Relaxed crystal structures

MgNiSi2O6 (C2/c), relaxed in r2SCAN+U:
{"group": "C2/c", "cell": {"a": 9.392, "b": 8.787, "c": 4.975, "beta": 102.11}, "sites": [["Mg", "4e", 0, 0.2687, 0.25], ["Ni", "4e", 0, 0.9056, 0.25], ["Si", "8f", 0.2007, 0.4097, 0.7891], ["O", "8f", 0.1227, 0.0919, 0.1412], ["O", "8f", 0.121, 0.2657, 0.6328], ["O", "8f", 0.1462, 0.4408, 1.0836]]}

Mg10Ni5O16 (I4/mmm), relaxed in r2SCAN+U:
{"group": "I4/mmm", "cell": {"a": 8.318, "c": 8.384}, "sites": [["Ni", "2a", 0, 0, 0], ["Ni", "8h", 0.2544, 0.2544, 0], ["Mg", "4c", 0, 0.5, 0], ["Mg", "16n", 0, 0.247, 0.2553], ["O", "8i", 0.2453, 0, 0], ["O", "8j", 0.2395, 0.5, 0], ["O", "8f", 0.25, 0.25, 0.25], ["O", "4e", 0, 0, 0.2226], ["O", "4d", 0, 0.5, 0.25]]}

Mg3NiO4 (P4/mmm), relaxed in r2SCAN+U:
{"group": "P4/mmm", "cell": {"a": 2.973, "c": 8.388}, "sites": [["Ni", "1a", 0, 0, 0], ["Mg", "1b", 0, 0, 0.5], ["Mg", "2h", 0.5, 0.5, 0.2475], ["O", "1c", 0.5, 0.5, 0], ["O", "1d", 0.5, 0.5, 0.5], ["O", "2g", 0, 0, 0.2502]]}
